Relaxed structures from a DFT study of interstitial Mo at the 30° Shockley partial in Si (Fd-3m)

They can include metastable forms and reference structures, such as a clean host or a free molecule. Learned potentials proposed many of the starting structures, and made any amorphous part.

The defect in the perfect supercell (MoSi576, charge +1, net moment 1 μB), relaxed in r2SCAN:
577
Lattice="20.0042 -18.8602 0 20.0042 18.8602 0 0 0 15.3993" pbc="T T T"
Si 20.005 -16.501 0
Si 22.227 -15.716 0
Si 15.559 -13.358 0
Si 22.225 -13.359 0
Si 17.781 -12.573 0
Si 24.449 -12.575 0.001
Si 11.114 -10.216 -0.001
Si 17.781 -10.216 0
Si 13.336 -9.43 0
Si 20.003 -9.429 -0.001
Si 26.67 -9.425 0.007
Si 13.336 -7.073 0
Si 20.003 -7.072 -0.001
Si 26.666 -7.069 0.003
Si 8.892 -6.287 0
Si 15.558 -6.287 0
Si 22.225 -6.285 0
Si 28.886 -6.279 0.026
Si 8.891 -3.93 0
Si 15.558 -3.93 0
Si 22.225 -3.928 0
Si 28.889 -3.924 0.003
Si 35.57 -3.924 0.004
Si 4.447 -3.143 0
Si 11.114 -3.145 0
Si 17.781 -3.144 0
Si 24.447 -3.141 0
Si 31.112 -3.142 0.007
Si 4.445 -0.786 0
Si 11.113 -0.788 0
Si 17.782 -0.787 0
Si 24.448 -0.784 0
Si 37.788 -0.782 0
Si 0.003 0.002 0
Si 6.668 -0.002 0
Si 13.336 -0.004 0.001
Si 20.004 0 0
Si 26.671 0.002 0
Si 33.342 0.002 0.001
Si 6.666 2.355 0
Si 13.337 2.353 0.002
Si 20.005 2.357 0
Si 26.672 2.359 -0.001
Si 33.341 2.36 0
Si 8.889 3.137 0.001
Si 22.227 3.144 0
Si 28.894 3.145 -0.001
Si 35.564 3.144 0
Si 8.889 5.494 0.004
Si 22.229 5.501 0
Si 28.895 5.502 -0.001
Si 24.451 6.288 0
Si 31.118 6.287 0
Si 11.085 8.611 0.043
Si 24.451 8.645 0
Si 26.674 9.431 0
Si 13.358 11.826 0.044
Si 20.009 11.789 0.002
Si 26.673 11.788 0
Si 22.231 12.575 0.001
Si 22.229 14.932 0
Si 17.788 15.721 0.001
Si 13.345 9.425 0.081
Si 18.893 -15.716 1.925
Si 18.892 -13.359 1.925
Si 25.56 -13.36 1.925
Si 14.448 -12.573 1.925
Si 21.115 -12.573 1.925
Si 14.447 -10.216 1.924
Si 21.115 -10.216 1.923
Si 27.779 -10.217 1.929
Si 10.003 -9.43 1.924
Si 16.67 -9.43 1.925
Si 23.338 -9.429 1.925
Si 29.993 -9.413 1.944
Si 10.002 -7.073 1.925
Si 16.669 -7.073 1.924
Si 23.333 -7.072 1.926
Si 29.994 -7.064 1.943
Si 12.225 -6.287 1.925
Si 18.892 -6.287 1.924
Si 25.554 -6.284 1.928
Si 32.209 -6.279 1.944
Si 5.557 -3.929 1.925
Si 12.225 -3.93 1.925
Si 18.892 -3.93 1.924
Si 25.558 -3.927 1.925
Si 32.229 -3.923 1.93
Si 7.78 -3.144 1.925
Si 14.447 -3.145 1.925
Si 21.114 -3.143 1.925
Si 27.779 -3.137 1.928
Si 34.453 -3.142 1.927
Si 1.113 -0.784 1.925
Si 7.779 -0.787 1.925
Si 14.448 -0.788 1.926
Si 21.115 -0.786 1.924
Si 27.782 -0.781 1.925
Si 34.453 -0.784 1.925
Si 3.335 0.001 1.925
Si 10.002 -0.004 1.925
Si 16.67 -0.002 1.924
Si 23.337 0.001 1.925
Si 30.005 0.001 1.925
Si 36.676 0.002 1.925
Si 3.334 2.358 1.925
Si 10.001 2.353 1.926
Si 16.671 2.356 1.924
Si 23.339 2.358 1.924
Si 30.007 2.359 1.923
Si 36.675 2.359 1.925
Si 5.556 3.143 1.925
Si 12.224 3.136 1.927
Si 18.893 3.143 1.924
Si 25.561 3.145 1.924
Si 32.229 3.145 1.925
Si 12.223 5.493 1.929
Si 18.895 5.5 1.924
Si 25.562 5.502 1.924
Si 32.229 5.502 1.924
Si 7.779 6.286 1.927
Si 14.449 6.263 1.924
Si 21.117 6.287 1.924
Si 27.784 6.287 1.925
Si 21.118 8.644 1.923
Si 27.785 8.645 1.924
Si 16.694 9.438 1.924
Si 23.34 9.431 1.924
Si 16.677 11.793 1.929
Si 23.34 11.788 1.926
Si 18.9 12.577 1.927
Si 25.563 12.574 1.925
Si 18.897 14.934 1.926
Si 21.119 15.719 1.925
Si 14.483 8.619 1.955
Si 20.004 -16.502 3.85
Si 22.227 -15.717 3.85
Si 15.559 -13.358 3.85
Si 22.226 -13.36 3.849
Si 17.781 -12.573 3.85
Si 24.448 -12.574 3.85
Si 11.114 -10.216 3.849
Si 17.782 -10.216 3.849
Si 13.336 -9.43 3.849
Si 20.005 -9.43 3.849
Si 13.336 -7.073 3.849
Si 20.002 -7.072 3.85
Si 8.892 -6.287 3.85
Si 15.558 -6.287 3.85
Si 8.891 -3.93 3.85
Si 15.558 -3.93 3.85
Si 22.225 -3.928 3.849
Si 4.447 -3.143 3.85
Si 11.114 -3.145 3.85
Si 17.781 -3.144 3.849
Si 24.447 -3.141 3.85
Si 4.446 -0.786 3.85
Si 17.782 -0.787 3.848
Si 24.449 -0.784 3.849
Si 37.787 -0.784 3.85
Si 0.001 0.001 3.85
Si 6.668 -0.001 3.85
Si 20.004 0 3.849
Si 33.341 0.002 3.85
Si 6.667 2.356 3.85
Si 20.005 2.357 3.849
Si 26.672 2.36 3.85
Si 33.341 2.359 3.85
Si 22.227 3.144 3.849
Si 28.895 3.143 3.849
Si 35.563 3.145 3.85
Si 22.228 5.501 3.849
Si 28.896 5.501 3.849
Si 17.784 6.285 3.85
Si 24.451 6.288 3.849
Si 31.118 6.287 3.85
Si 24.452 8.645 3.848
Si 13.327 9.437 3.847
Si 26.674 9.431 3.849
Si 26.673 11.788 3.85
Si 24.445 -10.217 3.85
Si 26.665 -9.428 3.852
Si 26.665 -7.071 3.852
Si 22.223 -6.286 3.85
Si 28.884 -6.279 3.862
Si 28.892 -3.922 3.852
Si 35.565 -3.925 3.851
Si 31.114 -3.137 3.852
Si 11.113 -0.788 3.85
Si 31.117 -0.78 3.85
Si 13.336 -0.003 3.851
Si 26.671 0.004 3.85
Si 13.336 2.354 3.852
Si 8.89 3.141 3.85
Si 15.559 3.137 3.85
Si 8.888 5.498 3.851
Si 15.564 5.493 3.854
Si 11.11 6.286 3.851
Si 11.109 8.643 3.856
Si 17.791 8.643 3.853
Si 20.011 9.432 3.85
Si 13.336 11.793 3.855
Si 20.008 11.789 3.852
Si 15.559 12.578 3.85
Si 22.23 12.575 3.85
Si 22.229 14.932 3.85
Si 17.784 15.719 3.85
Si 18.893 -15.716 5.774
Si 18.892 -13.359 5.774
Si 25.559 -13.36 5.774
Si 14.447 -12.573 5.774
Si 21.115 -12.573 5.774
Si 14.447 -10.216 5.774
Si 21.114 -10.216 5.775
Si 27.78 -10.217 5.773
Si 10.003 -9.43 5.774
Si 16.67 -9.43 5.774
Si 23.336 -9.429 5.775
Si 30 -9.427 5.78
Si 10.003 -7.073 5.774
Si 16.669 -7.073 5.774
Si 23.334 -7.072 5.775
Si 30.004 -7.07 5.778
Si 12.225 -6.288 5.774
Si 18.891 -6.286 5.774
Si 25.554 -6.284 5.776
Si 32.225 -6.281 5.779
Si 5.558 -3.929 5.774
Si 12.225 -3.93 5.774
Si 18.892 -3.929 5.774
Si 25.558 -3.927 5.775
Si 32.229 -3.925 5.773
Si 7.78 -3.144 5.774
Si 14.447 -3.145 5.775
Si 21.113 -3.143 5.774
Si 27.779 -3.138 5.776
Si 34.452 -3.14 5.774
Si 1.112 -0.785 5.774
Si 7.779 -0.787 5.774
Si 14.448 -0.787 5.775
Si 21.115 -0.785 5.774
Si 27.782 -0.781 5.775
Si 34.453 -0.783 5.774
Si 3.335 0 5.774
Si 10.002 -0.002 5.775
Si 16.671 -0.005 5.774
Si 23.337 0.001 5.774
Si 30.005 0.003 5.775
Si 36.675 0.002 5.774
Si 3.333 2.357 5.774
Si 10.001 2.355 5.775
Si 16.674 2.352 5.773
Si 23.338 2.359 5.774
Si 30.006 2.36 5.775
Si 36.675 2.359 5.774
Si 5.556 3.143 5.774
Si 12.223 3.142 5.775
Si 18.894 3.142 5.775
Si 25.56 3.145 5.774
Si 32.229 3.144 5.774
Si 12.223 5.5 5.775
Si 18.897 5.499 5.774
Si 25.561 5.502 5.774
Si 32.229 5.502 5.774
Si 7.777 6.286 5.775
Si 14.445 6.284 5.773
Si 21.119 6.287 5.775
Si 27.784 6.287 5.774
Si 14.453 8.641 5.76
Si 21.123 8.644 5.773
Si 27.784 8.645 5.774
Si 16.673 9.434 5.773
Si 23.344 9.431 5.774
Si 16.671 11.791 5.775
Si 23.34 11.788 5.775
Si 18.895 12.576 5.775
Si 25.563 12.574 5.775
Si 18.895 14.933 5.775
Si 21.118 15.718 5.775
Si 20.004 -16.502 7.699
Si 22.227 -15.717 7.699
Si 15.558 -13.359 7.699
Si 22.226 -13.359 7.7
Si 17.781 -12.573 7.699
Si 24.449 -12.573 7.699
Si 11.114 -10.215 7.699
Si 17.78 -10.216 7.699
Si 24.449 -10.216 7.699
Si 13.337 -9.43 7.699
Si 20.001 -9.43 7.698
Si 26.672 -9.428 7.697
Si 13.336 -7.073 7.699
Si 20.001 -7.072 7.699
Si 26.666 -7.071 7.699
Si 8.892 -6.287 7.699
Si 15.558 -6.287 7.7
Si 22.223 -6.285 7.699
Si 28.886 -6.28 7.695
Si 8.891 -3.93 7.699
Si 15.559 -3.93 7.699
Si 22.224 -3.928 7.699
Si 28.892 -3.924 7.699
Si 35.565 -3.925 7.698
Si 4.447 -3.143 7.699
Si 11.114 -3.145 7.699
Si 17.781 -3.144 7.7
Si 24.446 -3.14 7.698
Si 31.116 -3.143 7.697
Si 4.446 -0.786 7.699
Si 11.114 -0.788 7.699
Si 17.782 -0.787 7.7
Si 24.448 -0.783 7.699
Si 31.118 -0.784 7.699
Si 37.787 -0.784 7.699
Si 0.001 0.001 7.699
Si 6.668 -0.001 7.699
Si 13.335 -0.001 7.7
Si 20.004 0 7.7
Si 26.67 0.004 7.699
Si 33.341 0.001 7.699
Si 6.667 2.356 7.699
Si 13.335 2.357 7.7
Si 20.005 2.357 7.7
Si 26.672 2.361 7.699
Si 33.341 2.359 7.699
Si 8.89 3.141 7.699
Si 15.56 3.134 7.697
Si 22.227 3.144 7.7
Si 28.894 3.146 7.699
Si 35.563 3.144 7.699
Si 8.889 5.498 7.698
Si 15.566 5.491 7.69
Si 22.229 5.501 7.7
Si 28.895 5.503 7.699
Si 11.11 6.286 7.701
Si 17.785 6.285 7.7
Si 24.451 6.288 7.7
Si 31.118 6.288 7.699
Si 11.107 8.642 7.704
Si 17.794 8.642 7.69
Si 24.451 8.645 7.7
Si 13.322 9.44 7.67
Si 20.014 9.432 7.697
Si 26.674 9.43 7.7
Si 13.336 11.795 7.704
Si 20.005 11.789 7.699
Si 26.674 11.788 7.699
Si 15.559 12.578 7.701
Si 22.229 12.575 7.7
Si 22.229 14.932 7.699
Si 17.784 15.719 7.699
Si 14.498 8.609 9.532
Si 18.893 -15.717 9.624
Si 18.891 -13.359 9.624
Si 25.56 -13.36 9.624
Si 14.448 -12.573 9.624
Si 21.114 -12.574 9.624
Si 14.447 -10.215 9.624
Si 21.111 -10.216 9.623
Si 27.785 -10.218 9.62
Si 10.003 -9.43 9.624
Si 16.67 -9.43 9.624
Si 23.332 -9.429 9.62
Si 30.005 -9.415 9.631
Si 10.003 -7.073 9.624
Si 16.669 -7.073 9.624
Si 23.333 -7.072 9.624
Si 29.996 -7.065 9.616
Si 12.225 -6.287 9.624
Si 18.892 -6.287 9.624
Si 25.554 -6.283 9.621
Si 32.214 -6.289 9.63
Si 5.558 -3.929 9.624
Si 12.225 -3.93 9.624
Si 18.892 -3.93 9.624
Si 25.556 -3.926 9.623
Si 32.231 -3.929 9.62
Si 7.78 -3.144 9.624
Si 14.447 -3.145 9.624
Si 21.114 -3.143 9.624
Si 27.778 -3.138 9.621
Si 34.453 -3.143 9.623
Si 1.112 -0.785 9.624
Si 7.779 -0.787 9.624
Si 14.448 -0.788 9.624
Si 21.115 -0.785 9.624
Si 27.782 -0.781 9.624
Si 34.453 -0.784 9.623
Si 3.335 0 9.624
Si 10.002 -0.003 9.624
Si 16.67 -0.001 9.625
Si 23.337 0.001 9.624
Si 30.004 0.005 9.62
Si 36.676 0.001 9.624
Si 3.334 2.358 9.624
Si 10.002 2.354 9.623
Si 16.671 2.357 9.625
Si 23.338 2.358 9.624
Si 30.006 2.362 9.623
Si 36.674 2.359 9.624
Si 5.557 3.143 9.624
Si 12.223 3.14 9.627
Si 18.893 3.143 9.625
Si 25.561 3.145 9.625
Si 32.229 3.145 9.624
Si 12.219 5.499 9.626
Si 18.895 5.5 9.626
Si 25.562 5.502 9.624
Si 32.229 5.502 9.624
Si 7.78 6.286 9.623
Si 14.449 6.257 9.621
Si 21.117 6.287 9.625
Si 27.784 6.288 9.624
Si 21.118 8.644 9.624
Si 27.785 8.645 9.624
Si 16.699 9.439 9.621
Si 23.34 9.431 9.625
Si 16.671 11.794 9.625
Si 23.34 11.788 9.624
Si 18.896 12.577 9.626
Si 25.563 12.574 9.624
Si 18.897 14.933 9.623
Si 21.119 15.718 9.624
Si 13.407 9.382 11.441
Si 20.003 -16.503 11.549
Si 22.226 -15.718 11.549
Si 15.558 -13.358 11.549
Si 22.224 -13.36 11.549
Si 17.781 -12.573 11.549
Si 24.448 -12.575 11.547
Si 11.114 -10.216 11.549
Si 17.781 -10.216 11.549
Si 24.439 -10.218 11.545
Si 13.336 -9.43 11.549
Si 20.003 -9.429 11.549
Si 26.658 -9.422 11.528
Si 13.336 -7.073 11.549
Si 20.002 -7.072 11.549
Si 26.665 -7.067 11.547
Si 8.892 -6.287 11.549
Si 15.558 -6.287 11.549
Si 22.224 -6.285 11.549
Si 28.886 -6.28 11.531
Si 8.891 -3.93 11.549
Si 15.558 -3.93 11.549
Si 22.225 -3.928 11.549
Si 28.887 -3.923 11.547
Si 35.566 -3.93 11.545
Si 4.448 -3.143 11.549
Si 11.114 -3.145 11.549
Si 17.781 -3.144 11.549
Si 24.447 -3.141 11.549
Si 31.106 -3.132 11.529
Si 4.446 -0.785 11.549
Si 11.113 -0.788 11.549
Si 17.782 -0.787 11.549
Si 24.448 -0.784 11.549
Si 31.116 -0.774 11.546
Si 37.786 -0.786 11.548
Si 0.001 0 11.549
Si 6.669 0 11.549
Si 13.336 -0.004 11.549
Si 20.004 0 11.549
Si 26.671 0.002 11.549
Si 33.342 0.003 11.547
Si 6.668 2.357 11.549
Si 13.337 2.353 11.549
Si 20.005 2.357 11.549
Si 26.672 2.359 11.549
Si 33.341 2.361 11.549
Si 8.893 3.14 11.548
Si 22.227 3.144 11.549
Si 28.894 3.145 11.549
Si 35.564 3.145 11.549
Si 8.893 5.498 11.545
Si 22.229 5.501 11.549
Si 28.895 5.502 11.549
Si 24.451 6.288 11.549
Si 31.118 6.287 11.549
Si 11.137 8.641 11.531
Si 24.452 8.645 11.549
Si 26.674 9.431 11.549
Si 13.349 11.767 11.53
Si 20.009 11.789 11.549
Si 26.673 11.788 11.549
Si 22.231 12.575 11.549
Si 22.229 14.932 11.549
Si 17.785 15.716 11.548
Si 15.558 3.14 11.551
Si 15.562 5.499 11.554
Si 11.12 6.285 11.564
Si 17.783 6.286 11.552
Si 17.785 8.643 11.554
Si 20.008 9.432 11.55
Si 15.564 12.569 11.563
Si 14.46 8.636 13.441
Si 18.895 -15.715 13.474
Si 18.893 -13.358 13.474
Si 25.553 -13.366 13.474
Si 14.447 -12.573 13.474
Si 21.115 -12.573 13.474
Si 14.447 -10.216 13.474
Si 21.114 -10.216 13.474
Si 27.733 -10.244 13.457
Si 10.003 -9.43 13.474
Si 16.67 -9.43 13.474
Si 23.336 -9.428 13.473
Si 29.923 -9.434 13.516
Si 10.002 -7.073 13.474
Si 16.669 -7.073 13.474
Si 23.336 -7.071 13.474
Si 29.957 -7.038 13.478
Si 12.225 -6.287 13.474
Si 18.891 -6.286 13.474
Si 25.558 -6.283 13.475
Si 32.206 -6.207 13.515
Si 5.557 -3.929 13.474
Si 12.225 -3.93 13.474
Si 18.892 -3.929 13.474
Si 25.557 -3.926 13.474
Si 32.237 -3.872 13.458
Si 7.78 -3.145 13.474
Si 14.447 -3.145 13.474
Si 21.114 -3.143 13.474
Si 27.779 -3.142 13.475
Si 34.475 -3.133 13.473
Si 1.112 -0.785 13.474
Si 7.779 -0.787 13.474
Si 14.448 -0.788 13.474
Si 21.115 -0.785 13.474
Si 27.782 -0.784 13.474
Si 34.456 -0.775 13.474
Si 3.335 -0.001 13.474
Si 10.002 -0.004 13.474
Si 16.67 -0.003 13.474
Si 23.337 0.001 13.474
Si 30.004 0.002 13.473
Si 36.68 0.005 13.474
Si 3.332 2.356 13.474
Si 10 2.353 13.475
Si 16.672 2.354 13.473
Si 23.338 2.358 13.474
Si 30.006 2.36 13.474
Si 36.676 2.361 13.474
Si 5.555 3.138 13.474
Si 12.225 3.13 13.475
Si 18.894 3.142 13.474
Si 25.561 3.145 13.474
Si 32.229 3.145 13.474
Si 12.225 5.484 13.477
Si 18.897 5.499 13.474
Si 25.562 5.502 13.474
Si 32.229 5.502 13.474
Si 7.778 6.261 13.473
Si 14.435 6.281 13.476
Si 21.118 6.287 13.474
Si 27.784 6.288 13.474
Si 21.12 8.644 13.473
Si 27.784 8.645 13.474
Si 16.672 9.445 13.476
Si 23.342 9.431 13.474
Mo 12.227 10.215 13.466
Si 16.686 11.794 13.477
Si 23.341 11.788 13.474
Si 18.906 12.579 13.475
Si 25.563 12.574 13.474
Si 18.896 14.935 13.474
Si 21.119 15.719 13.474
Si 24.447 -10.218 15.397
Si 31.119 -0.782 15.397
Si 15.559 3.139 15.396
Si 15.563 5.497 15.395
Si 11.116 6.264 15.395
Si 17.784 6.286 15.397
Si 17.787 8.642 15.395
Si 20.009 9.432 15.396
Si 15.581 12.579 15.395
